Relaxed surfaces of PaPdSnGa4 (P4/mmm)

Miller indices refer to the conventional cell with roughly a = 4.5 Å, c = 6.9 Å. A slab's termination, or an adsorbate's site, needn't be the most stable one. Unless it was free, the lattice is the bulk crystal's, which may come from another functional.

A (001) slab (16 Ga, 4 Pa, 4 Pd and 4 Sn atoms), relaxed in RPBE:
28
Lattice="6.4032 0 0 0 6.4032 0 0 0 29.5069" pbc="T T F"
Pd 0 0 8.409
Ga 1.746 1.746 8.981
Ga 4.657 1.746 8.981
Ga 1.746 4.657 8.981
Ga 4.657 4.657 8.981
Pa 0 0 11.212
Sn 3.202 0 11.209
Sn 0 3.202 11.209
Pa 3.202 3.202 11.254
Ga 1.581 1.581 13.365
Ga 4.823 1.581 13.365
Ga 1.581 4.823 13.365
Ga 4.823 4.823 13.365
Pd 3.202 3.202 14.701
Pd 0 0 14.806
Ga 1.621 1.621 16.142
Ga 4.782 1.621 16.142
Ga 1.621 4.782 16.142
Ga 4.782 4.782 16.142
Pa 0 0 18.253
Sn 3.202 0 18.298
Sn 0 3.202 18.298
Pa 3.202 3.202 18.295
Ga 1.456 1.456 20.526
Ga 4.947 1.456 20.526
Ga 1.456 4.947 20.526
Ga 4.947 4.947 20.526
Pd 3.202 3.202 21.097

A (001) slab with CO added as an adsorbate (1 C, 16 Ga, 1 O, 4 Pa, 4 Pd and 4 Sn atoms), relaxed in RPBE with the first 23 atoms held:
30
Lattice="6.4032 0 0 0 6.4032 0 0 0 29.5069" pbc="T T F"
Pd 0 0 7.159
Ga 1.746 1.746 7.731
Ga 4.657 1.746 7.731
Ga 1.746 4.657 7.731
Ga 4.657 4.657 7.731
Pa 0 0 9.962
Sn 3.202 0 9.959
Sn 0 3.202 9.959
Pa 3.202 3.202 10.004
Ga 1.581 1.581 12.115
Ga 4.823 1.581 12.115
Ga 1.581 4.823 12.115
Ga 4.823 4.823 12.115
Pd 3.202 3.202 13.451
Pd 0 0 13.556
Ga 1.621 1.621 14.892
Ga 4.782 1.621 14.892
Ga 1.621 4.782 14.892
Ga 4.782 4.782 14.892
Pa 0 0 17.003
Sn 3.202 0 17.048
Sn 0 3.202 17.048
Pa 3.202 3.202 17.045
Ga 1.505 4.895 19.249
Ga 1.506 1.505 19.25
Ga 4.898 1.508 19.25
Ga 4.895 4.897 19.251
Pd 3.199 3.201 20.156
C 3.211 3.189 22.154
O 3.224 3.176 23.307
